Relaxed crystal structures

RbRh5S8 (C2/m), relaxed in HSE06:
{"group": "C2/m", "cell": {"a": 18.165, "b": 3.485, "c": 8.681, "beta": 106.93}, "sites": [["Rb", "2a", 0, 0, 0], ["Rh", "2d", 0, 0.5, 0.5], ["Rh", "4i", 0.1591, 0, 0.4699], ["Rh", "4i", 0.2029, 0, 0.8271], ["S", "4i", 0.0793, 0, 0.63], ["S", "4i", 0.2624, 0, 0.347], ["S", "4i", 0.3232, 0, 0.0191], ["S", "4i", 0.4161, 0, 0.6674]]}

KBi5S8 (Cm), relaxed in HSE06:
{"group": "Cm", "cell": {"a": 21.155, "b": 4.029, "c": 10.385, "beta": 106.98}, "sites": [["K", "2a", 0, 0, 0], ["Bi", "2a", 0.1264, 0, 0.5452], ["Bi", "2a", 0.1752, 0, 0.9184], ["Bi", "2a", 0.4685, 0, 0.5789], ["Bi", "2a", 0.7547, 0, 0.2478], ["Bi", "2a", 0.8156, 0, 0.6301], ["S", "2a", 0.0455, 0, 0.7267], ["S", "2a", 0.2366, 0, 0.4489], ["S", "2a", 0.2941, 0, 0.1155], ["S", "2a", 0.3985, 0, 0.7685], ["S", "2a", 0.5538, 0, 0.4024], ["S", "2a", 0.6315, 0, 0.0582], ["S", "2a", 0.7044, 0, 0.7494], ["S", "2a", 0.8815, 0, 0.443]]}

KBi5S8 (C2/m), relaxed in HSE06:
{"group": "C2/m", "cell": {"a": 21.142, "b": 4.04, "c": 9.847, "beta": 105.01}, "sites": [["K", "2a", 0, 0, 0], ["Bi", "2d", 0, 0.5, 0.5], ["Bi", "4i", 0.1527, 0, 0.4462], ["Bi", "4i", 0.2045, 0, 0.8384], ["S", "4i", 0.0799, 0, 0.6441], ["S", "4i", 0.2738, 0, 0.3605], ["S", "4i", 0.3312, 0, 0.0099], ["S", "4i", 0.4256, 0, 0.7023]]}

KY5S8 (C2/m), relaxed in HSE06:
{"group": "C2/m", "cell": {"a": 20.5, "b": 3.988, "c": 9.556, "beta": 105}, "sites": [["K", "2a", 0, 0, 0], ["Y", "2d", 0, 0.5, 0.5], ["Y", "4i", 0.1545, 0, 0.4376], ["Y", "4i", 0.2022, 0, 0.8378], ["S", "4i", 0.0802, 0, 0.6376], ["S", "4i", 0.2733, 0, 0.3608], ["S", "4i", 0.3287, 0, 0.0073], ["S", "4i", 0.4227, 0, 0.6995]]}

CuSc5S8 (F-43m), relaxed in HSE06:
{"group": "F-43m", "cell": {"a": 10.595}, "sites": [["Cu", "4a", 0, 0, 0], ["Sc", "4c", 0.25, 0.25, 0.25], ["Sc", "16e", 0.6303, 0.6303, 0.6303], ["S", "16e", 0.3833, 0.3833, 0.3833], ["S", "16e", 0.8701, 0.8701, 0.8701]]}

RbIn5S8 (C2/m), relaxed in HSE06:
{"group": "C2/m", "cell": {"a": 19.101, "b": 3.884, "c": 9.381, "beta": 102.71}, "sites": [["Rb", "2a", 0, 0, 0], ["In", "2d", 0, 0.5, 0.5], ["In", "4i", 0.1458, 0, 0.4136], ["In", "4i", 0.2138, 0, 0.8381], ["S", "4i", 0.0852, 0, 0.6249], ["S", "4i", 0.2614, 0, 0.3445], ["S", "4i", 0.3341, 0, 0.0264], ["S", "4i", 0.4287, 0, 0.7086]]}

AgBi5S8 (F-43m), relaxed in HSE06:
{"group": "F-43m", "cell": {"a": 11.612}, "sites": [["Ag", "4a", 0, 0, 0], ["Bi", "4c", 0.25, 0.25, 0.25], ["Bi", "16e", 0.6293, 0.6293, 0.6293], ["S", "16e", 0.3825, 0.3825, 0.3825], ["S", "16e", 0.8678, 0.8678, 0.8678]]}

AgBi5S8 (C2/m), relaxed in HSE06:
{"group": "C2/m", "cell": {"a": 13.49, "b": 4.026, "c": 15.398, "beta": 120.7}, "sites": [["Ag", "2c", 0, 0, 0.5], ["Bi", "2a", 0, 0, 0], ["Bi", "4i", 0.8089, 0, 0.1458], ["Bi", "4i", 0.6535, 0, 0.3679], ["S", "4i", 0.4071, 0, 0.065], ["S", "4i", 0.2079, 0, 0.1894], ["S", "4i", 0.9932, 0, 0.3309], ["S", "4i", 0.3259, 0, 0.4574]]}
